Relaxed structures from a DFT study of C on O's site in Al2O3 (R-3c)

They can include metastable forms and reference structures, such as a clean host or a free molecule. Learned potentials proposed many of the starting structures, and made any amorphous part.

A periodic cell (Al76CO113, charge -2), relaxed in r2SCAN:
190
Lattice="4.7594 10.9914 -4.332 7.1392 -9.6175 -4.332 -11.8986 -1.3739 -4.332" pbc="T T T"
O 1.607 0.124 -11.953
O -0.734 -1.487 -11.912
O -0.916 1.387 -11.915
Al 0.001 0.001 -11.075
Al 4.759 -0.004 -10.87
Al 0.01 -2.742 -10.578
Al -2.355 1.395 -10.593
Al 2.379 1.371 -10.603
O 3.211 0.003 -9.858
O 5.532 1.333 -9.859
O 3.103 -2.872 -9.753
O 0.718 1.276 -9.756
O -3.84 4.126 -9.752
O -1.659 5.384 -9.757
O -1.632 -5.396 -9.75
O -3.79 -4.153 -9.748
O 0.918 -4.129 -9.748
O -1.635 -2.86 -9.737
O 0.728 -1.258 -9.747
O -3.965 -1.202 -9.74
O -1.446 0.012 -9.747
O -4.009 1.291 -9.75
O 3.11 2.843 -9.719
O -1.647 2.87 -9.75
O 0.923 4.122 -9.749
Al -4.783 -5.482 -8.912
Al 0.006 -5.503 -8.899
Al -2.356 -1.365 -8.9
Al 7.053 -1.352 -8.928
Al 2.448 -1.305 -8.946
Al 4.786 2.615 -8.91
Al 0.004 2.75 -8.912
Al -4.753 2.758 -8.902
Al -2.385 6.875 -8.9
Al -4.758 -8.234 -8.429
Al -2.382 -4.132 -8.426
Al 2.373 -4.099 -8.416
Al -4.744 -0.002 -8.421
Al 0.012 -0.003 -8.43
Al 9.507 -0.017 -8.425
Al -2.375 4.126 -8.435
Al 2.404 4.105 -8.424
Al -4.744 8.258 -8.393
O 6.435 -2.671 -7.672
O -0.938 -9.611 -7.59
O -3.116 -8.342 -7.58
O -5.489 -6.761 -7.582
O -0.727 -6.767 -7.572
O -3.298 -5.502 -7.578
O 1.455 -5.495 -7.578
O -5.49 -4.241 -7.581
O -0.743 -4.249 -7.577
O 4.031 -4.249 -7.591
O 1.599 -2.655 -7.58
O -3.113 -2.635 -7.588
O -0.928 -1.373 -7.579
O 3.737 -1.438 -7.607
O 8.619 -1.38 -7.565
O -3.099 -0.102 -7.572
O 1.629 -0.105 -7.575
O 6.517 -0.029 -7.626
O -5.484 1.49 -7.584
O -0.73 1.485 -7.583
O 8.826 1.504 -7.588
O 1.459 2.745 -7.579
O -3.297 2.752 -7.585
O 6.227 2.752 -7.574
O -5.484 4.015 -7.58
O -0.723 4.003 -7.591
O 4.034 3.992 -7.561
O 8.79 4.021 -7.588
O -7.861 5.605 -7.579
O -3.112 5.592 -7.588
O 1.661 5.593 -7.592
O -0.909 6.831 -7.633
O -5.684 6.873 -7.575
O -3.104 8.119 -7.59
O -5.671 -1.322 -7.508
O 4.051 1.438 -7.466
Al 4.847 -0.168 -7.009
Al -7.148 -6.843 -6.761
Al 0.006 5.501 -6.757
Al -2.38 -6.872 -6.732
Al 2.374 -6.878 -6.741
Al -4.769 -2.751 -6.746
Al -0.022 -2.767 -6.74
Al 4.818 -2.788 -6.74
Al 9.528 -2.754 -6.744
Al -7.137 1.38 -6.725
Al -2.377 1.377 -6.739
Al 2.339 1.37 -6.725
Al 7.204 1.418 -6.741
Al -4.753 5.5 -6.731
Al 4.759 5.497 -6.74
Al 2.38 -9.626 -6.27
Al -4.764 -5.492 -6.266
Al 4.748 -5.516 -6.264
Al -2.388 -1.374 -6.255
Al 2.343 -1.441 -6.261
Al -9.52 2.749 -6.252
Al -4.758 2.747 -6.253
Al -0.011 2.756 -6.262
Al -2.373 6.868 -6.272
Al 2.377 6.87 -6.256
Al 7.142 6.881 -6.258
Al 0.002 -5.52 -6.242
Al -7.152 -1.378 -6.192
Al 7.195 -1.366 -6.211
Al 4.748 2.784 -6.242
C 5.426 -1.372 -5.546
O -1.457 5.463 -5.453
O -1.605 8.279 -5.52
O 3.124 -8.136 -5.424
O 0.918 -6.888 -5.406
O 5.683 -6.88 -5.424
O -1.65 -5.617 -5.41
O 3.098 -5.625 -5.418
O 7.866 -5.602 -5.416
O 5.487 -4.08 -5.427
O -8.804 -4.013 -5.399
O -4.026 -4.012 -5.426
O 0.7 -4.03 -5.397
O -6.213 -2.752 -5.409
O -1.471 -2.755 -5.418
O 3.2 -2.808 -5.405
O -8.806 -1.477 -5.393
O -4.023 -1.487 -5.412
O 0.702 -1.493 -5.408
O -6.419 0.121 -5.405
O -1.65 0.11 -5.415
O 3.06 0.122 -5.425
O -8.602 1.381 -5.416
O -3.834 1.368 -5.424
O 0.896 1.387 -5.407
O 5.683 1.425 -5.414
O -6.41 2.638 -5.42
O -1.657 2.634 -5.421
O 3.095 2.648 -5.392
O -4.034 4.225 -5.415
O 0.738 4.227 -5.424
O 5.493 4.249 -5.407
O 3.306 5.496 -5.414
O 0.743 6.751 -5.441
O 5.49 6.761 -5.41
O 3.119 8.349 -5.417
O 0.943 9.611 -5.424
Al 4.764 -8.246 -4.579
Al -2.391 -4.131 -4.575
Al 2.365 -4.144 -4.56
Al -9.517 0.006 -4.559
Al -4.764 -0.008 -4.566
Al -0.007 -0.003 -4.569
Al -2.381 4.126 -4.579
Al 2.38 4.128 -4.566
Al 4.764 8.249 -4.568
Al 4.768 -0.008 -4.44
Al 4.741 -2.657 -4.174
Al 2.368 -6.881 -4.105
Al -0.007 -2.753 -4.088
Al -4.773 -2.741 -4.079
Al -7.138 1.352 -4.066
Al -2.383 1.372 -4.094
Al 2.37 1.382 -4.088
Al 0.011 5.494 -4.127
Al 4.765 5.501 -4.088
O 3.83 -4.102 -3.256
O -3.105 -2.866 -3.255
O -5.477 -1.255 -3.263
O -3.287 0.001 -3.253
O -5.46 1.288 -3.295
O -0.733 1.263 -3.25
O -3.108 2.853 -3.253
O -0.915 4.11 -3.272
O 1.663 5.376 -3.258
O 1.647 -5.391 -3.246
O -0.926 -4.128 -3.247
O 1.624 -2.861 -3.225
O -0.736 -1.265 -3.249
O 3.997 -1.245 -3.161
O 1.449 0.003 -3.247
O 4.016 1.275 -3.233
O 1.648 2.861 -3.244
O 3.845 4.123 -3.249
Al -2.385 -1.378 -2.404
Al 2.358 -1.376 -2.379
Al -0.003 2.753 -2.41
Al -0.003 0.006 -1.92
O 0.913 -1.371 -1.083
O -1.643 -0.112 -1.083
O 0.73 1.496 -1.091
